Relaxed surfaces of ZnTa2O6 (Pbcn)

Miller indices refer to the conventional cell with roughly a = 13.7 Å, b = 5.7 Å, c = 4.8 Å. A slab's termination, or an adsorbate's site, needn't be the most stable one. Unless it was free, the lattice is the bulk crystal's, which may come from another functional.

A (010) slab with OH added as an adsorbate (1 H, 97 O, 32 Ta and 16 Zn atoms, net moment 1 μB), relaxed in r2SCAN with the first 48 atoms held:
146
Lattice="10.0686 0 0 0 14.1804 0 0 0 25.1727" pbc="T T F"
O 5.781 4.946 5.211
O 6.823 9.23 5.218
O 0.331 5.538 6.039
O 2.179 8.672 6.039
O 4.794 1.156 6.249
O 8.141 3.42 6.223
O 9.662 10.628 6.25
O 4.472 10.777 6.223
O 7.784 13.046 6.236
O 9.856 1.085 6.27
O 2.919 3.576 6.266
O 2.761 13.117 6.279
Ta 6.658 4.544 6.639
Ta 5.943 9.64 6.641
Zn 6.29 0.01 6.727
Zn 1.273 0.011 6.783
Ta 1.572 4.686 7.028
Ta 0.937 9.527 7.026
Zn 9.21 6.564 7.28
Zn 3.364 7.65 7.277
Ta 8.679 11.942 7.34
Ta 8.973 2.159 7.408
Ta 3.902 2.264 7.354
O 7.363 6.117 7.409
O 5.216 8.075 7.409
Ta 3.639 12.034 7.413
O 5.467 3.482 7.765
O 7.127 10.711 7.764
O 7.28 1.328 7.869
O 2.26 1.372 7.899
O 0.441 3.404 7.897
O 2.369 6.101 7.886
O 0.157 8.102 7.885
O 2.093 10.798 7.881
O 0.26 12.832 7.876
O 5.327 12.864 7.884
O 4.725 1.383 9.031
O 7.872 12.799 9.027
O 9.8 1.319 9.099
O 7.986 3.487 9.118
O 2.916 3.554 9.112
O 9.796 5.796 9.094
O 7.809 8.249 9.147
O 2.803 8.397 9.11
O 9.695 10.629 9.067
O 4.604 10.718 9.139
O 2.799 12.89 9.096
O 4.781 5.946 9.187
Zn 6.283 7.107 8.902
Ta 1.365 2.254 9.546
Ta 6.369 2.275 9.48
Zn 1.269 7.089 9.51
Ta 6.226 11.91 9.493
Ta 1.167 11.954 9.514
Ta 8.905 4.76 10.331
Ta 3.897 4.869 10.308
Ta 8.705 9.33 10.254
Ta 3.71 9.407 10.349
Zn 3.8 0.014 10.37
Zn 8.798 -0.001 10.365
O 7.143 1.128 10.643
O 5.484 3.594 10.631
O 7.117 10.573 10.62
O 2.161 1.126 10.717
O 0.481 3.579 10.694
O 0.298 8.442 10.742
O 5.334 8.511 10.701
O 2.05 10.633 10.663
O 0.372 13.065 10.695
O 5.448 13.057 10.661
O 2.231 5.746 10.759
O 7.294 5.662 10.769
O 9.787 5.737 11.908
O 7.873 8.435 11.895
O 2.809 8.506 11.919
O 4.627 1.12 12.005
O 9.706 1.111 11.974
O 8.031 3.548 11.995
O 2.969 3.618 12.045
O 4.763 5.693 11.963
O 4.599 10.589 12.038
O 9.593 10.597 11.963
O 2.948 13.056 12.009
O 7.921 13.06 11.961
Zn 1.284 0.001 12.322
Ta 6.216 9.32 12.344
Ta 1.176 9.419 12.31
Zn 6.278 14.171 12.276
Ta 6.403 4.784 12.358
Ta 1.373 4.85 12.4
Ta 8.731 11.932 13.123
Ta 8.908 2.223 13.151
Ta 3.843 2.266 13.169
Zn 8.825 7.09 13.169
Ta 3.698 11.908 13.179
O 5.313 8.241 13.448
O 5.465 3.456 13.522
O 2.234 5.972 13.504
Zn 3.856 6.991 13.474
O 7.158 10.645 13.549
O 2.076 10.725 13.483
O 7.27 1.285 13.562
O 2.192 1.394 13.647
O 0.387 3.539 13.571
O 7.292 5.78 13.604
O 0.352 8.366 13.56
O 0.293 12.848 13.575
O 5.356 12.783 13.634
O 7.784 8.125 14.7
O 4.74 1.318 14.784
O 9.803 1.347 14.787
O 7.963 3.38 14.779
O 9.913 6.101 14.795
O 9.65 10.749 14.758
O 7.833 12.801 14.779
O 2.813 12.855 14.777
O 2.921 3.489 14.902
O 4.83 6.022 15.038
O 4.594 10.679 14.976
Ta 6.447 2.121 15.255
Ta 1.349 2.291 15.325
Ta 1.172 11.932 15.25
Ta 6.165 11.944 15.303
Zn 0.875 7.643 15.386
O 2.729 8.097 15.372
Zn 6.543 6.825 15.507
Ta 9.022 4.735 15.633
Ta 8.499 9.519 15.646
Zn 3.744 0.015 15.926
Zn 8.865 14.125 15.887
Ta 4.155 4.542 15.968
Ta 3.668 9.456 16.171
O 2.111 10.649 16.287
O 7.353 1.039 16.372
O 2.252 1.18 16.424
O 5.615 3.398 16.427
O 0.316 3.604 16.38
O 5.258 8.189 16.351
O 7.124 10.61 16.406
O 0.27 13.001 16.395
O 5.272 13.054 16.405
O 7.789 5.625 16.599
O 9.734 8.654 16.638
O 3.342 5.091 17.395
O 3.953 9.63 18.039
H 4.247 8.939 18.639

A (010) slab with O added as an adsorbate (97 O, 32 Ta and 16 Zn atoms), relaxed in r2SCAN with the first 48 atoms held:
145
Lattice="10.0686 0 0 0 14.1804 0 0 0 25.1727" pbc="T T F"
O 5.781 4.946 5.211
O 6.823 9.23 5.218
O 0.331 5.538 6.039
O 2.179 8.672 6.039
O 4.794 1.156 6.249
O 8.141 3.42 6.223
O 9.662 10.628 6.25
O 4.472 10.777 6.223
O 7.784 13.046 6.236
O 9.856 1.085 6.27
O 2.919 3.576 6.266
O 2.761 13.117 6.279
Ta 6.658 4.544 6.639
Ta 5.943 9.64 6.641
Zn 6.29 0.01 6.727
Zn 1.273 0.011 6.783
Ta 1.572 4.686 7.028
Ta 0.937 9.527 7.026
Zn 9.21 6.564 7.28
Zn 3.364 7.65 7.277
Ta 8.679 11.942 7.34
Ta 8.973 2.159 7.408
Ta 3.902 2.264 7.354
O 7.363 6.117 7.409
O 5.216 8.075 7.409
Ta 3.639 12.034 7.413
O 5.467 3.482 7.765
O 7.127 10.711 7.764
O 7.28 1.328 7.869
O 2.26 1.372 7.899
O 0.441 3.404 7.897
O 2.369 6.101 7.886
O 0.157 8.102 7.885
O 2.093 10.798 7.881
O 0.26 12.832 7.876
O 5.327 12.864 7.884
O 4.725 1.383 9.031
O 7.872 12.799 9.027
O 9.8 1.319 9.099
O 7.986 3.487 9.118
O 2.916 3.554 9.112
O 9.796 5.796 9.094
O 7.809 8.249 9.147
O 2.803 8.397 9.11
O 9.695 10.629 9.067
O 4.604 10.718 9.139
O 2.799 12.89 9.096
O 4.781 5.946 9.187
Zn 6.286 7.104 8.901
Ta 1.368 2.253 9.544
Ta 6.37 2.27 9.477
Zn 1.262 7.098 9.515
Ta 6.224 11.91 9.495
Ta 1.165 11.957 9.512
Ta 8.915 4.753 10.329
Ta 3.889 4.878 10.31
Ta 8.702 9.332 10.256
Zn 3.804 0.007 10.379
Zn 8.795 0 10.366
Ta 3.699 9.41 10.355
O 7.144 1.129 10.644
O 5.488 3.595 10.629
O 7.115 10.572 10.621
O 2.169 1.124 10.711
O 0.488 3.576 10.699
O 7.3 5.663 10.748
O 0.292 8.448 10.749
O 5.322 8.508 10.706
O 2.039 10.639 10.673
O 0.369 13.071 10.69
O 5.447 13.056 10.663
O 2.225 5.752 10.762
O 9.794 5.736 11.908
O 7.865 8.435 11.901
O 2.788 8.522 11.92
O 4.639 1.128 12.003
O 9.713 1.114 11.976
O 8.041 3.547 11.988
O 2.968 3.616 12.04
O 4.76 5.683 11.955
O 4.592 10.588 12.038
O 9.588 10.608 11.962
O 2.946 13.053 12.022
O 7.912 13.06 11.953
Zn 1.289 0 12.3
Ta 6.389 4.778 12.312
Ta 6.201 9.311 12.344
Ta 1.167 9.437 12.324
Zn 6.276 14.17 12.296
Ta 1.383 4.854 12.408
Zn 8.819 7.089 13.149
Ta 8.705 11.932 13.125
Ta 8.917 2.228 13.151
Ta 3.856 2.275 13.168
Ta 3.708 11.906 13.196
O 5.475 3.472 13.523
O 2.268 5.944 13.522
O 5.328 8.233 13.467
O 2.074 10.718 13.522
O 7.28 1.298 13.568
O 2.208 1.388 13.635
O 0.389 3.554 13.591
O 7.276 5.796 13.558
O 0.295 8.382 13.555
O 7.157 10.63 13.55
O 5.356 12.79 13.641
O 0.274 12.867 13.565
Zn 3.819 7.072 13.671
O 4.755 1.324 14.779
O 9.818 1.352 14.788
O 7.988 3.392 14.782
O 9.932 6.082 14.781
O 7.739 8.089 14.785
O 9.649 10.771 14.761
O 7.812 12.805 14.761
O 2.797 12.873 14.784
O 2.95 3.475 14.894
O 4.575 10.703 14.937
O 4.849 6.117 15.225
O 2.743 8.134 15.18
Ta 1.12 12.022 15.239
Ta 1.396 2.246 15.324
Ta 6.443 2.155 15.252
Zn 0.891 7.623 15.348
Ta 6.162 11.901 15.318
Zn 6.693 6.573 15.388
Ta 9.132 4.669 15.643
Ta 8.534 9.497 15.652
Zn 3.794 14.177 15.936
Zn 8.803 14.159 15.873
Ta 4.136 4.553 16.004
Ta 3.454 9.563 16.127
O 2.295 1.141 16.425
O 7.324 1.07 16.382
O 5.605 3.416 16.434
O 0.408 3.559 16.412
O 7.199 10.628 16.4
O 2.015 10.776 16.409
O 5.285 13.024 16.422
O 0.227 13.084 16.382
O 7.887 5.532 16.618
O 9.8 8.651 16.62
O 5.041 9.175 17.169
O 3.246 4.976 17.419
O 3.749 8.9 17.875

A (010) slab with O added as an adsorbate (97 O, 32 Ta and 16 Zn atoms, net moment 2 μB), relaxed in r2SCAN with the first 48 atoms held:
145
Lattice="10.0686 0 0 0 14.1804 0 0 0 25.1727" pbc="T T F"
O 5.781 4.946 5.211
O 6.823 9.23 5.218
O 0.331 5.538 6.039
O 2.179 8.672 6.039
O 4.794 1.156 6.249
O 8.141 3.42 6.223
O 9.662 10.628 6.25
O 4.472 10.777 6.223
O 7.784 13.046 6.236
O 9.856 1.085 6.27
O 2.919 3.576 6.266
O 2.761 13.117 6.279
Ta 6.658 4.544 6.639
Ta 5.943 9.64 6.641
Zn 6.29 0.01 6.727
Zn 1.273 0.011 6.783
Ta 1.572 4.686 7.028
Ta 0.937 9.527 7.026
Zn 9.21 6.564 7.28
Zn 3.364 7.65 7.277
Ta 8.679 11.942 7.34
Ta 8.973 2.159 7.408
Ta 3.902 2.264 7.354
O 7.363 6.117 7.409
O 5.216 8.075 7.409
Ta 3.639 12.034 7.413
O 5.467 3.482 7.765
O 7.127 10.711 7.764
O 7.28 1.328 7.869
O 2.26 1.372 7.899
O 0.441 3.404 7.897
O 2.369 6.101 7.886
O 0.157 8.102 7.885
O 2.093 10.798 7.881
O 0.26 12.832 7.876
O 5.327 12.864 7.884
O 4.725 1.383 9.031
O 7.872 12.799 9.027
O 9.8 1.319 9.099
O 7.986 3.487 9.118
O 2.916 3.554 9.112
O 9.796 5.796 9.094
O 7.809 8.249 9.147
O 2.803 8.397 9.11
O 9.695 10.629 9.067
O 4.604 10.718 9.139
O 2.799 12.89 9.096
O 4.781 5.946 9.187
Zn 6.284 7.105 8.903
Ta 1.367 2.255 9.545
Ta 6.369 2.274 9.479
Zn 1.267 7.091 9.511
Ta 6.225 11.909 9.494
Ta 1.166 11.956 9.514
Ta 8.905 4.76 10.331
Ta 3.895 4.875 10.313
Ta 8.705 9.33 10.253
Zn 3.803 0.014 10.372
Zn 8.799 0.001 10.363
Ta 3.705 9.407 10.351
O 7.144 1.129 10.644
O 5.486 3.593 10.629
O 7.119 10.573 10.62
O 2.163 1.124 10.713
O 0.48 3.577 10.694
O 0.298 8.445 10.745
O 5.333 8.513 10.699
O 2.048 10.637 10.667
O 0.372 13.066 10.695
O 5.448 13.056 10.662
O 2.226 5.745 10.757
O 7.293 5.665 10.763
O 9.785 5.735 11.909
O 7.872 8.434 11.896
O 2.802 8.513 11.917
O 4.632 1.124 12.003
O 9.708 1.112 11.975
O 2.968 3.611 12.039
O 8.034 3.552 11.997
O 4.756 5.683 11.963
O 4.601 10.591 12.037
O 9.597 10.6 11.964
O 2.947 13.057 12.017
O 7.923 13.061 11.959
Zn 1.287 0.005 12.315
Ta 6.391 4.787 12.345
Ta 6.211 9.312 12.341
Ta 1.175 9.421 12.316
Zn 6.281 14.177 12.278
Ta 1.374 4.844 12.397
Ta 8.913 2.227 13.149
Ta 8.724 11.927 13.119
Ta 3.848 2.269 13.169
Zn 8.819 7.084 13.161
Ta 3.712 11.911 13.182
O 5.311 8.229 13.442
O 5.468 3.462 13.527
O 2.243 5.945 13.509
O 7.162 10.646 13.542
O 2.091 10.713 13.503
O 7.276 1.291 13.564
O 2.2 1.388 13.643
O 0.393 3.537 13.575
O 7.26 5.799 13.597
Zn 3.809 7.043 13.626
O 0.336 8.364 13.556
O 0.297 12.846 13.575
O 5.362 12.798 13.633
O 7.775 8.123 14.712
O 4.748 1.317 14.782
O 9.81 1.347 14.786
O 7.973 3.387 14.783
O 9.904 6.085 14.786
O 9.651 10.753 14.765
O 7.842 12.806 14.775
O 2.814 12.854 14.788
O 2.935 3.477 14.898
O 4.611 10.706 14.95
O 4.821 6.059 15.16
Ta 1.156 11.967 15.24
Ta 6.447 2.13 15.254
Ta 1.366 2.275 15.326
O 2.725 8.053 15.273
Ta 6.175 11.95 15.304
Zn 0.865 7.623 15.381
Zn 6.6 6.746 15.465
Ta 9.055 4.709 15.652
Ta 8.508 9.514 15.653
Zn 3.763 0.014 15.936
Zn 8.854 14.144 15.887
Ta 4.143 4.523 16.007
Ta 3.576 9.493 16.082
O 5.336 8.34 16.309
O 2.075 10.667 16.326
O 7.348 1.047 16.374
O 2.266 1.165 16.425
O 5.616 3.39 16.442
O 0.349 3.583 16.395
O 7.133 10.612 16.4
O 0.265 13.03 16.389
O 5.283 13.055 16.411
O 7.817 5.596 16.613
O 9.748 8.645 16.633
O 3.281 4.982 17.43
O 4.039 9.237 17.843

A (010) slab (96 O, 32 Ta and 16 Zn atoms), relaxed in r2SCAN with the first 48 atoms held:
144
Lattice="10.0686 0 0 0 14.1804 0 0 0 25.1727" pbc="T T F"
O 5.781 4.946 5.211
O 6.823 9.23 5.218
O 0.331 5.538 6.039
O 2.179 8.672 6.039
O 4.794 1.156 6.249
O 8.141 3.42 6.223
O 9.662 10.628 6.25
O 4.472 10.777 6.223
O 7.784 13.046 6.236
O 9.856 1.085 6.27
O 2.919 3.576 6.266
O 2.761 13.117 6.279
Ta 6.658 4.544 6.639
Ta 5.943 9.64 6.641
Zn 6.29 0.01 6.727
Zn 1.273 0.011 6.783
Ta 1.572 4.686 7.028
Ta 0.937 9.527 7.026
Zn 9.21 6.564 7.28
Zn 3.364 7.65 7.277
Ta 8.679 11.942 7.34
Ta 8.973 2.159 7.408
Ta 3.902 2.264 7.354
O 7.363 6.117 7.409
O 5.216 8.075 7.409
Ta 3.639 12.034 7.413
O 5.467 3.482 7.765
O 7.127 10.711 7.764
O 7.28 1.328 7.869
O 2.26 1.372 7.899
O 0.441 3.404 7.897
O 2.369 6.101 7.886
O 0.157 8.102 7.885
O 2.093 10.798 7.881
O 0.26 12.832 7.876
O 5.327 12.864 7.884
O 4.725 1.383 9.031
O 7.872 12.799 9.027
O 9.8 1.319 9.099
O 7.986 3.487 9.118
O 2.916 3.554 9.112
O 9.796 5.796 9.094
O 7.809 8.249 9.147
O 2.803 8.397 9.11
O 9.695 10.629 9.067
O 4.604 10.718 9.139
O 2.799 12.89 9.096
O 4.781 5.946 9.187
Zn 6.304 7.073 8.892
Ta 1.365 2.258 9.541
Ta 6.367 2.287 9.477
Zn 1.253 7.102 9.51
Ta 6.226 11.917 9.5
Ta 1.164 11.96 9.513
Ta 8.889 4.774 10.329
Ta 3.888 4.874 10.31
Ta 8.671 9.347 10.272
Zn 3.8 0.039 10.364
Zn 8.816 0.013 10.358
Ta 3.697 9.417 10.354
O 7.156 1.146 10.638
O 5.486 3.608 10.627
O 5.455 13.083 10.647
O 2.159 1.143 10.719
O 0.47 3.578 10.677
O 7.275 5.673 10.741
O 2.227 5.756 10.734
O 0.265 8.454 10.75
O 2.059 10.633 10.667
O 7.091 10.578 10.657
O 0.385 13.075 10.694
O 5.306 8.518 10.855
O 9.769 5.741 11.891
O 2.772 8.502 11.889
O 7.793 8.461 11.93
O 9.618 10.624 11.929
O 7.971 13.091 11.942
O 9.716 1.125 11.981
O 4.636 1.162 11.993
O 2.985 3.622 12.016
O 8.033 3.559 11.99
O 4.758 5.728 11.973
O 4.643 10.663 12.006
O 2.955 13.109 11.979
Zn 6.321 0.052 12.239
Ta 1.167 9.429 12.311
Zn 1.312 0.047 12.354
Ta 1.349 4.822 12.353
Ta 6.401 4.789 12.36
Ta 6.164 9.36 12.454
Ta 3.789 12.013 13.148
Ta 8.828 11.996 13.105
Ta 8.924 2.245 13.152
Ta 3.857 2.29 13.175
Zn 8.768 7.094 13.161
O 0.408 3.53 13.549
O 5.468 3.487 13.529
O 2.2 5.894 13.484
Zn 3.845 6.887 13.487
O 0.232 8.404 13.519
O 2.189 10.699 13.476
O 7.237 10.686 13.538
O 7.287 1.313 13.561
O 7.311 5.785 13.565
O 0.404 12.84 13.579
O 5.428 12.937 13.568
O 2.209 1.429 13.665
O 4.997 8.543 13.696
O 7.536 8.196 14.7
O 9.724 10.758 14.705
O 7.931 12.879 14.733
O 4.763 1.344 14.79
O 9.827 1.376 14.791
O 7.962 3.407 14.789
O 9.824 6.137 14.788
O 4.741 10.888 14.779
O 2.865 12.868 14.761
O 2.946 3.518 14.907
O 2.655 7.96 15.024
O 4.883 6.035 15.057
Ta 6.495 2.092 15.276
Ta 1.338 2.378 15.334
Zn 0.82 7.674 15.344
Ta 1.317 11.806 15.251
Ta 6.229 12.098 15.27
Ta 3.848 9.292 15.495
Ta 8.441 9.585 15.525
Ta 8.916 4.819 15.667
Zn 6.361 7.046 15.816
Zn 3.714 0.083 15.924
Zn 9.018 14.101 15.895
Ta 4.223 4.531 15.967
O 2.405 10.499 16.181
O 7.449 1.015 16.358
O 2.224 1.244 16.43
O 5.675 3.375 16.445
O 0.262 3.686 16.354
O 7.186 10.748 16.351
O 0.402 12.893 16.379
O 5.299 13.167 16.377
O 9.639 8.68 16.526
O 7.688 5.734 16.631
O 5.056 8.525 16.566
O 3.419 5.06 17.401

A (010) slab with O2H added as an adsorbate (1 H, 98 O, 32 Ta and 16 Zn atoms, net moment 1 μB), relaxed in r2SCAN with the first 48 atoms held:
147
Lattice="10.0686 0 0 0 14.1804 0 0 0 25.1727" pbc="T T F"
O 5.781 4.946 5.211
O 6.823 9.23 5.218
O 0.331 5.538 6.039
O 2.179 8.672 6.039
O 4.794 1.156 6.249
O 8.141 3.42 6.223
O 9.662 10.628 6.25
O 4.472 10.777 6.223
O 7.784 13.046 6.236
O 9.856 1.085 6.27
O 2.919 3.576 6.266
O 2.761 13.117 6.279
Ta 6.658 4.544 6.639
Ta 5.943 9.64 6.641
Zn 6.29 0.01 6.727
Zn 1.273 0.011 6.783
Ta 1.572 4.686 7.028
Ta 0.937 9.527 7.026
Zn 9.21 6.564 7.28
Zn 3.364 7.65 7.277
Ta 8.679 11.942 7.34
Ta 8.973 2.159 7.408
Ta 3.902 2.264 7.354
O 7.363 6.117 7.409
O 5.216 8.075 7.409
Ta 3.639 12.034 7.413
O 5.467 3.482 7.765
O 7.127 10.711 7.764
O 7.28 1.328 7.869
O 2.26 1.372 7.899
O 0.441 3.404 7.897
O 2.369 6.101 7.886
O 0.157 8.102 7.885
O 2.093 10.798 7.881
O 0.26 12.832 7.876
O 5.327 12.864 7.884
O 4.725 1.383 9.031
O 7.872 12.799 9.027
O 9.8 1.319 9.099
O 7.986 3.487 9.118
O 2.916 3.554 9.112
O 9.796 5.796 9.094
O 7.809 8.249 9.147
O 2.803 8.397 9.11
O 9.695 10.629 9.067
O 4.604 10.718 9.139
O 2.799 12.89 9.096
O 4.781 5.946 9.187
Zn 6.286 7.102 8.903
Ta 1.363 2.252 9.547
Ta 6.37 2.272 9.479
Zn 1.266 7.094 9.511
Ta 6.224 11.911 9.493
Ta 1.166 11.954 9.513
Ta 8.909 4.76 10.33
Ta 3.889 4.871 10.303
Ta 8.702 9.329 10.257
Zn 3.797 0.012 10.373
Ta 3.706 9.409 10.351
Zn 8.795 14.169 10.368
O 7.141 1.123 10.644
O 5.486 3.599 10.63
O 7.115 10.573 10.615
O 2.159 1.122 10.715
O 0.482 3.577 10.697
O 7.291 5.663 10.749
O 0.293 8.439 10.744
O 5.331 8.516 10.705
O 2.047 10.634 10.667
O 0.373 13.061 10.698
O 5.44 13.052 10.663
O 2.228 5.749 10.76
O 9.79 5.741 11.906
O 7.871 8.448 11.904
O 2.817 8.501 11.916
O 7.925 13.036 11.95
O 4.622 1.12 11.997
O 9.699 1.101 11.977
O 2.966 3.624 12.041
O 8.031 3.554 11.985
O 4.763 5.698 11.953
O 9.587 10.577 11.995
O 2.917 13.048 12.02
O 4.572 10.586 12.057
Ta 6.397 4.786 12.332
Ta 6.206 9.328 12.345
Ta 1.181 9.415 12.315
Zn 1.264 14.172 12.324
Zn 6.275 14.16 12.281
Ta 1.375 4.857 12.407
Ta 8.898 2.224 13.145
Ta 8.672 11.895 13.143
Ta 3.838 2.263 13.163
Zn 8.874 7.127 13.166
Ta 3.67 11.911 13.195
O 5.467 3.461 13.503
O 2.24 5.982 13.507
Zn 3.861 7.005 13.48
O 5.339 8.234 13.47
O 2.065 10.695 13.522
O 7.077 10.694 13.522
O 7.259 1.299 13.55
O 2.188 1.384 13.636
O 0.381 3.546 13.574
O 7.299 5.821 13.556
O 0.427 8.328 13.565
O 0.27 12.799 13.597
O 5.302 12.814 13.63
O 7.878 8.182 14.71
O 7.805 12.881 14.717
O 4.729 1.335 14.777
O 9.795 1.349 14.776
O 7.962 3.396 14.759
O 9.939 6.098 14.796
O 2.763 12.819 14.806
O 2.911 3.483 14.888
O 9.554 10.702 14.87
O 4.821 6.01 15.018
O 4.618 10.679 15.052
Ta 6.433 2.15 15.245
Ta 1.08 11.933 15.244
Ta 1.345 2.287 15.318
Zn 6.602 6.739 15.29
Ta 6.162 12.011 15.319
Zn 0.924 7.634 15.403
O 2.803 8.095 15.469
Ta 9.053 4.723 15.625
Zn 3.714 0.021 15.913
Ta 8.458 9.448 15.885
Zn 8.83 14.151 15.879
Ta 4.135 4.553 15.957
Ta 3.585 9.562 16.238
O 5.631 8.329 16.321
O 7.338 1.075 16.369
O 2.235 1.173 16.423
O 5.603 3.416 16.422
O 0.329 3.584 16.393
O 2.072 10.661 16.355
O 7.231 10.892 16.443
O 0.23 13.023 16.395
O 5.245 13.113 16.413
O 7.801 5.616 16.554
O 9.833 8.622 16.715
O 6.585 8.704 17.176
O 3.306 5.119 17.367
O 3.978 9.513 18.07
H 4.771 9.133 18.464

A (010) slab with O2H added as an adsorbate (1 H, 98 O, 32 Ta and 16 Zn atoms, net moment 1 μB), relaxed in r2SCAN with the first 48 atoms held:
147
Lattice="10.0686 0 0 0 14.1804 0 0 0 25.1727" pbc="T T F"
O 5.781 4.946 5.211
O 6.823 9.23 5.218
O 0.331 5.538 6.039
O 2.179 8.672 6.039
O 4.794 1.156 6.249
O 8.141 3.42 6.223
O 9.662 10.628 6.25
O 4.472 10.777 6.223
O 7.784 13.046 6.236
O 9.856 1.085 6.27
O 2.919 3.576 6.266
O 2.761 13.117 6.279
Ta 6.658 4.544 6.639
Ta 5.943 9.64 6.641
Zn 6.29 0.01 6.727
Zn 1.273 0.011 6.783
Ta 1.572 4.686 7.028
Ta 0.937 9.527 7.026
Zn 9.21 6.564 7.28
Zn 3.364 7.65 7.277
Ta 8.679 11.942 7.34
Ta 8.973 2.159 7.408
Ta 3.902 2.264 7.354
O 7.363 6.117 7.409
O 5.216 8.075 7.409
Ta 3.639 12.034 7.413
O 5.467 3.482 7.765
O 7.127 10.711 7.764
O 7.28 1.328 7.869
O 2.26 1.372 7.899
O 0.441 3.404 7.897
O 2.369 6.101 7.886
O 0.157 8.102 7.885
O 2.093 10.798 7.881
O 0.26 12.832 7.876
O 5.327 12.864 7.884
O 4.725 1.383 9.031
O 7.872 12.799 9.027
O 9.8 1.319 9.099
O 7.986 3.487 9.118
O 2.916 3.554 9.112
O 9.796 5.796 9.094
O 7.809 8.249 9.147
O 2.803 8.397 9.11
O 9.695 10.629 9.067
O 4.604 10.718 9.139
O 2.799 12.89 9.096
O 4.781 5.946 9.187
Zn 6.276 7.123 8.903
Ta 1.364 2.252 9.54
Ta 6.376 2.259 9.48
Zn 1.263 7.113 9.522
Ta 6.228 11.903 9.498
Ta 1.168 11.954 9.514
Ta 8.928 4.746 10.329
Ta 3.898 4.869 10.303
Ta 8.714 9.33 10.258
Ta 3.7 9.418 10.349
Zn 3.803 0.014 10.37
Zn 8.781 14.158 10.381
O 7.151 1.124 10.648
O 5.494 3.594 10.639
O 7.112 10.557 10.615
O 2.183 1.156 10.716
O 0.495 3.583 10.708
O 5.305 8.471 10.682
O 2.03 10.631 10.663
O 0.357 13.073 10.677
O 5.451 13.054 10.665
O 7.313 5.655 10.763
O 2.235 5.751 10.771
O 0.295 8.448 10.767
O 9.801 5.735 11.924
O 7.875 8.41 11.899
O 2.774 8.527 11.93
O 4.674 1.146 12.011
O 9.743 1.125 11.982
O 8.052 3.532 12.005
O 4.77 5.686 11.954
O 4.611 10.575 11.955
O 9.545 10.589 11.988
O 7.91 13.044 11.971
O 2.938 13.11 11.956
O 2.984 3.626 12.061
Ta 6.401 4.788 12.312
Ta 6.213 9.275 12.32
Zn 1.284 14.149 12.271
Zn 6.264 14.108 12.34
Ta 1.397 4.867 12.414
Ta 1.125 9.48 12.365
Ta 3.774 11.942 13.098
Ta 8.951 2.233 13.16
Ta 3.899 2.294 13.165
Zn 8.862 7.095 13.2
Ta 8.631 11.93 13.212
Zn 3.691 7.283 13.361
O 5.406 8.13 13.435
O 2.038 10.81 13.429
O 2.294 5.957 13.522
O 7.317 1.264 13.576
O 2.242 1.432 13.648
O 5.498 3.483 13.554
O 0.403 3.559 13.619
O 7.31 5.757 13.583
O 0.315 8.406 13.636
O 7.1 10.557 13.583
O 5.372 12.761 13.641
O 0.21 12.915 13.562
O 4.427 10.669 14.631
O 9.753 10.768 14.707
O 2.809 12.922 14.689
O 4.789 1.318 14.781
O 9.84 1.329 14.819
O 8.022 3.351 14.81
O 10.027 6.08 14.821
O 7.81 8.027 14.843
O 7.738 12.647 14.827
O 3.015 3.512 14.979
O 2.937 8.284 14.958
Ta 6.506 2.079 15.229
Ta 1.157 12.062 15.165
Ta 1.425 2.191 15.326
Zn 6.764 6.528 15.39
Zn 1.162 7.525 15.434
O 4.916 6.01 15.451
Ta 6.073 11.523 15.471
Ta 9.212 4.643 15.625
Ta 8.766 9.408 15.63
Zn 8.758 14.021 15.844
Zn 3.87 14.101 15.868
Ta 4.221 4.47 16.107
Ta 3.525 9.66 16.096
O 0.273 13.088 16.35
O 7.329 0.991 16.386
O 2.369 1.113 16.413
O 0.489 3.559 16.423
O 7.562 10.576 16.439
O 2.108 10.844 16.375
O 5.292 12.874 16.373
O 5.649 3.358 16.467
O 7.967 5.474 16.629
O 10.022 8.618 16.642
O 5.165 10.094 16.815
O 2.283 7.216 17.348
O 3.108 8.205 17.603
O 3.357 4.821 17.71
H 2.938 5.668 17.97
